Relaxed structures: In0.0625Al0.6875Ga0.25N/AlN on AlN(0001)

Each layer is strained to the substrate's lattice, and an alloy is one quasirandom cell.

A superlattice of the two layers (Al41Ga6InN48), relaxed in r2SCAN:
96
Lattice="6.204 0 0 -3.102 5.3728 0 0 0 30.2753" pbc="T T T"
N 0 1.754 0.679
N 3.101 1.752 0.679
N -1.55 4.522 0.657
N 1.549 4.522 0.653
Al 1.55 0.9 1.308
Al 4.653 0.899 1.304
Ga 0.001 3.585 1.309
Ga 3.1 3.585 1.303
N 1.549 0.9 3.218
N 4.654 0.897 3.211
N 0.001 3.586 3.267
N 3.1 3.588 3.255
Al -0.003 1.792 3.833
Al 3.104 1.795 3.821
Al -1.554 4.482 3.831
Al 1.554 4.485 3.837
N -0.035 1.816 5.74
N 3.136 1.823 5.713
N -1.558 4.44 5.717
N 1.557 4.478 5.734
Ga 1.563 0.894 6.341
Al 4.64 0.89 6.331
Al 0 3.604 6.341
Al 3.101 3.589 6.358
N 4.566 0.811 8.203
N -0.001 3.716 8.233
N 1.637 0.812 8.269
N 3.102 3.621 8.293
Ga 3.111 1.786 8.946
Al -1.542 4.476 8.921
Al 1.541 4.485 8.906
In -0.011 1.796 9.003
N -1.547 4.516 10.844
N 1.55 4.522 10.836
N 3.107 1.748 10.934
N 0.001 1.752 11.118
Ga 3.102 3.59 11.53
Al 1.57 0.877 11.578
Al 4.638 0.877 11.584
Ga 0.003 3.613 11.577
N 1.565 0.879 13.478
N 4.642 0.878 13.482
N 0.002 3.591 13.534
N 3.102 3.581 13.506
Al 0.002 1.778 14.062
Al 3.103 1.782 14.089
Al -1.552 4.477 14.105
Al 1.554 4.476 14.108
N 0.001 1.784 15.971
N 3.103 1.787 15.985
N -1.553 4.474 15.995
N 1.554 4.474 15.997
Al 1.55 0.894 16.584
Al 4.656 0.894 16.584
Al 0 3.574 16.58
Al 3.103 3.577 16.591
N 1.551 0.894 18.48
N 4.654 0.894 18.48
N 0 3.577 18.477
N 3.102 3.578 18.483
Al 0 1.788 19.08
Al 3.102 1.788 19.079
Al -1.55 4.474 19.077
Al 1.551 4.474 19.076
N 0 1.789 20.975
N 3.102 1.789 20.974
N -1.551 4.476 20.972
N 1.551 4.476 20.972
Al 1.551 0.893 21.571
Al 4.653 0.893 21.571
Al 0 3.581 21.571
Al 3.102 3.581 21.569
N 1.551 0.894 23.466
N 4.653 0.894 23.466
N 0 3.581 23.466
N 3.102 3.582 23.465
Al 0 1.791 24.064
Al 3.102 1.791 24.063
Al -1.551 4.476 24.065
Al 1.551 4.476 24.065
N 0 1.791 25.957
N 3.102 1.791 25.957
N -1.551 4.477 25.96
N 1.551 4.477 25.961
Al 1.551 0.897 26.554
Al 4.653 0.897 26.554
Al -0.001 3.58 26.558
Al 3.102 3.58 26.559
N 1.55 0.899 28.447
N 4.653 0.899 28.447
N -0.001 3.58 28.455
N 3.102 3.58 28.456
Al -1.551 4.482 29.043
Al 1.55 4.482 29.041
Al 0 1.788 29.054
Al 3.101 1.787 29.054
